Relaxed crystal structures

Na2ZnSnO4 (I-42m), relaxed in r2SCAN:
{"group": "I-42m", "cell": {"a": 4.627, "c": 10.71}, "sites": [["Zn", "2a", 0, 0, 0], ["Sn", "2b", 0, 0, 0.5], ["Na", "4d", 0, 0.5, 0.25], ["O", "8i", 0.2519, 0.2519, 0.1044]]}

Na2HgZnBr4 (I-42m), relaxed in r2SCAN:
{"group": "I-42m", "cell": {"a": 7.47, "c": 9.59}, "sites": [["Zn", "2a", 0, 0, 0], ["Hg", "2b", 0, 0, 0.5], ["Na", "4d", 0, 0.5, 0.25], ["Br", "8i", 0.1877, 0.1877, 0.1436]]}

Ag2HgZnBr4 (I-42m), relaxed in r2SCAN:
{"group": "I-42m", "cell": {"a": 7.177, "c": 9.488}, "sites": [["Zn", "2a", 0, 0, 0], ["Hg", "2b", 0, 0, 0.5], ["Ag", "4d", 0, 0.5, 0.25], ["Br", "8i", 0.192, 0.192, 0.1499]]}

Ag2HgZnCl4 (I-42m), relaxed in r2SCAN:
{"group": "I-42m", "cell": {"a": 6.826, "c": 9.247}, "sites": [["Zn", "2a", 0, 0, 0], ["Hg", "2b", 0, 0, 0.5], ["Ag", "4d", 0, 0.5, 0.25], ["Cl", "8i", 0.1868, 0.1868, 0.1491]]}

K2HgZnH4 (I-42m), relaxed in r2SCAN:
{"group": "I-42m", "cell": {"a": 6.184, "c": 8.319}, "sites": [["Zn", "2a", 0, 0, 0], ["Hg", "2b", 0, 0, 0.5], ["K", "4d", 0, 0.5, 0.25], ["H", "8i", 0.1561, 0.1561, 0.109]]}

Li2HgZnI4 (I-42m), relaxed in r2SCAN:
{"group": "I-42m", "cell": {"a": 7.639, "c": 9.968}, "sites": [["Zn", "2a", 0, 0, 0], ["Hg", "2b", 0, 0, 0.5], ["Li", "4d", 0, 0.5, 0.25], ["I", "8i", 0.1964, 0.1964, 0.1538]]}

Na2CdZnBr4 (I-42m), relaxed in r2SCAN:
{"group": "I-42m", "cell": {"a": 7.47, "c": 9.755}, "sites": [["Zn", "2a", 0, 0, 0], ["Cd", "2b", 0, 0, 0.5], ["Na", "4d", 0, 0.5, 0.25], ["Br", "8i", 0.187, 0.187, 0.1426]]}

Ag2HgZnF4 (I-42m), relaxed in r2SCAN:
{"group": "I-42m", "cell": {"a": 6.077, "c": 7.558}, "sites": [["Zn", "2a", 0, 0, 0], ["Hg", "2b", 0, 0, 0.5], ["Ag", "4d", 0, 0.5, 0.25], ["F", "8i", 0.1823, 0.1823, 0.143]]}

Na2CdZnBr4 (I-42m), relaxed in r2SCAN:
{"group": "I-42m", "cell": {"a": 7.595, "c": 9.703}, "sites": [["Cd", "2a", 0, 0, 0], ["Zn", "2b", 0, 0, 0.5], ["Na", "4d", 0, 0.5, 0.25], ["Br", "8i", 0.2016, 0.2016, 0.1506]]}
